Relaxed surfaces of TlCo2P2 (I4/mmm)

Miller indices refer to the conventional cell with roughly a = 3.7 Å, c = 12.9 Å. A slab's termination, or an adsorbate's site, needn't be the most stable one. Unless it was free, the lattice is the bulk crystal's, which may come from another functional.

A (001) slab with C added as an adsorbate (1 C, 8 Co, 8 P and 4 Tl atoms), relaxed in RPBE with the first 17 atoms held:
21
Lattice="5.2323 0 0 0 5.2323 0 0 0 28.0814" pbc="T T F"
Tl 0 0 6.432
P 2.616 0 8.16
P 0 2.616 8.16
Co 1.307 1.307 9.375
Co 3.925 1.307 9.375
Co 1.307 3.925 9.375
Co 3.925 3.925 9.375
P 0 0 10.594
P 2.616 2.616 10.584
Tl 2.616 0 12.791
Tl 0 2.616 12.791
P 0 0 14.998
P 2.616 2.616 14.988
Co 1.309 1.309 16.207
Co 3.923 1.309 16.207
Co 1.309 3.923 16.207
Co 3.923 3.923 16.207
P 0 2.616 17.399
P 2.616 0 17.472
C 2.616 0 19.175
Tl 2.617 2.616 19.596

A (001) slab with C added as an adsorbate (1 C, 8 Co, 8 P and 4 Tl atoms), relaxed in RPBE with the first 17 atoms held:
21
Lattice="5.2323 0 0 0 5.2323 0 0 0 28.0814" pbc="T T F"
Tl 0 0 6.432
P 2.616 0 8.16
P 0 2.616 8.16
Co 1.307 1.307 9.375
Co 3.925 1.307 9.375
Co 1.307 3.925 9.375
Co 3.925 3.925 9.375
P 0 0 10.594
P 2.616 2.616 10.584
Tl 2.616 0 12.791
Tl 0 2.616 12.791
P 0 0 14.998
P 2.616 2.616 14.988
Co 1.309 1.309 16.207
Co 3.923 1.309 16.207
Co 1.309 3.923 16.207
Co 3.923 3.923 16.207
P 2.695 0.058 17.525
P 5.174 2.537 17.525
C 3.716 1.516 18.153
Tl 2.192 3.04 19.587

A (001) slab (8 Co, 8 P and 4 Tl atoms), relaxed in RPBE with the first 17 atoms held:
20
Lattice="5.2323 0 0 0 5.2323 0 0 0 28.0814" pbc="T T F"
Tl 0 0 6.432
P 2.616 0 8.16
P 0 2.616 8.16
Co 1.307 1.307 9.375
Co 3.925 1.307 9.375
Co 1.307 3.925 9.375
Co 3.925 3.925 9.375
P 0 0 10.594
P 2.616 2.616 10.584
Tl 2.616 0 12.791
Tl 0 2.616 12.791
P 0 0 14.998
P 2.616 2.616 14.988
Co 1.309 1.309 16.207
Co 3.923 1.309 16.207
Co 1.309 3.923 16.207
Co 3.923 3.923 16.207
P 2.616 0 17.425
P 0 2.616 17.425
Tl 2.616 2.616 19.153

A (001) slab with CH3 added as an adsorbate (1 C, 8 Co, 3 H, 8 P and 4 Tl atoms), relaxed in RPBE with the first 17 atoms held:
24
Lattice="5.2323 0 0 0 5.2323 0 0 0 28.0814" pbc="T T F"
Tl 0 0 6.432
P 2.616 0 8.16
P 0 2.616 8.16
Co 1.307 1.307 9.375
Co 3.925 1.307 9.375
Co 1.307 3.925 9.375
Co 3.925 3.925 9.375
P 0 0 10.594
P 2.616 2.616 10.584
Tl 2.616 0 12.791
Tl 0 2.616 12.791
P 0 0 14.998
P 2.616 2.616 14.988
Co 1.309 1.309 16.207
Co 3.923 1.309 16.207
Co 1.309 3.923 16.207
Co 3.923 3.923 16.207
P 2.613 0 17.371
P 0 2.616 17.413
C 2.55 0 19.242
H 1.496 0 19.562
H 3.048 0.899 19.638
H 3.048 4.334 19.638
Tl 0.141 2.616 20.259

A (001) slab with CH3 added as an adsorbate (1 C, 8 Co, 3 H, 8 P and 4 Tl atoms), relaxed in RPBE with the first 17 atoms held:
24
Lattice="5.2323 0 0 0 5.2323 0 0 0 28.0814" pbc="T T F"
Tl 0 0 6.432
P 2.616 0 8.16
P 0 2.616 8.16
Co 1.307 1.307 9.375
Co 3.925 1.307 9.375
Co 1.307 3.925 9.375
Co 3.925 3.925 9.375
P 0 0 10.594
P 2.616 2.616 10.584
Tl 2.616 0 12.791
Tl 0 2.616 12.791
P 0 0 14.998
P 2.616 2.616 14.988
Co 1.309 1.309 16.207
Co 3.923 1.309 16.207
Co 1.309 3.923 16.207
Co 3.923 3.923 16.207
P 0 2.619 17.42
P 2.612 5.232 17.421
Tl 1.232 3.983 20.047
H 3.256 1.923 20.655
C 2.653 2.52 21.351
H 2.002 1.883 21.963
H 3.289 3.146 21.992
